Relaxed structures: F-43m LiAlSi(110) on F-43m CdSe(110)

1 cell of LiAlSi(110) on 1 of CdSe(110), with [1-10] along [1-10]; the film is strained by +3.4% and +3.4% in the plane and −1.2% along its normal. The learned potential PET-MAD placed the film on the substrate, for up to three pairs of terminations. DFT then relaxed up to 6 Å on each side of the interface, with the rest of the substrate held and the rest of the film rigid, and the same atoms of each slab alone.

The interface (11 Al, 11 Cd, 11 Li, 11 Se and 11 Si atoms), relaxed in r2SCAN+rVV10:
55
Lattice="4.3211 0 0 0 6.1109 0 0 0 60.48" pbc="T T F"
Se 2.166 1.693 7.877
Cd 0.005 0.479 8.609
Cd 2.165 3.071 10.101
Se 0.004 4.598 10.271
Se 2.165 1.574 12.339
Cd 0.005 0.041 12.428
Cd 2.161 3.055 14.533
Se 0 4.583 14.533
Cd 0 0 16.694
Se 2.161 1.528 16.694
Cd 2.161 3.055 18.855
Se 0 4.583 18.855
Cd 0 0 21.015
Se 2.161 1.528 21.015
Cd 2.161 3.055 23.176
Se 0 4.583 23.176
Cd 0.007 0.028 25.302
Se 2.167 1.542 25.349
Se 0.011 4.6 27.444
Cd 2.172 3.084 27.498
Se 2.177 1.542 29.708
Cd 0.017 5.938 29.727
Li 2.178 5.893 31.71
Al 2.178 2.95 31.787
Si 0.018 4.341 31.77
Si 2.178 1.324 33.779
Li 0.018 2.799 33.826
Al 0.018 5.905 33.793
Al 2.178 2.872 35.858
Si 0.018 4.39 35.871
Li 2.178 5.886 35.86
Si 2.178 1.332 37.93
Li 0.019 2.827 37.932
Al 0.017 5.916 37.932
Al 2.178 2.861 39.997
Si 0.017 4.388 39.995
Li 2.18 5.883 39.997
Si 2.178 1.332 42.06
Li 0.019 2.827 42.062
Al 0.017 5.916 42.062
Al 2.178 2.861 44.127
Si 0.017 4.388 44.124
Li 2.18 5.883 44.126
Si 2.178 1.332 46.189
Li 0.019 2.827 46.191
Al 0.017 5.916 46.192
Si 0.018 4.398 48.223
Li 2.179 5.878 48.235
Al 2.18 2.879 48.257
Li 0.02 2.762 50.235
Si 2.18 1.264 50.33
Al 0.021 5.862 50.339
Al 2.181 3.254 51.859
Si 0.018 4.369 52.373
Li 2.178 5.984 52.649

The strained slab of F-43m LiAlSi(110) alone (11 Al, 11 Li and 11 Si atoms), relaxed in r2SCAN+rVV10:
33
Lattice="4.3211 0 0 0 6.1109 0 0 0 34.56" pbc="T T F"
Li 2.181 5.958 6.653
Si 0.019 4.36 6.945
Al 2.179 3.208 7.434
Si 2.179 1.247 8.983
Al 0.019 5.856 8.99
Li 0.019 2.738 9.103
Al 2.179 2.862 11.087
Si 0.018 4.376 11.099
Li 2.178 5.867 11.091
Si 2.177 1.312 13.151
Li 0.019 2.807 13.153
Al 0.017 5.896 13.154
Al 2.177 2.841 15.219
Si 0.016 4.368 15.216
Li 2.179 5.862 15.218
Si 2.177 1.312 17.281
Li 0.019 2.807 17.283
Al 0.017 5.896 17.283
Al 2.177 2.841 19.348
Si 0.016 4.368 19.346
Li 2.179 5.862 19.348
Si 2.177 1.312 21.411
Li 0.019 2.807 21.413
Al 0.017 5.896 21.413
Si 0.018 4.378 23.444
Al 2.179 2.859 23.479
Li 2.179 5.858 23.456
Li 0.019 2.742 25.456
Si 2.18 1.244 25.551
Al 0.021 5.842 25.56
Al 2.18 3.234 27.081
Si 0.018 4.349 27.594
Li 2.177 5.964 27.871
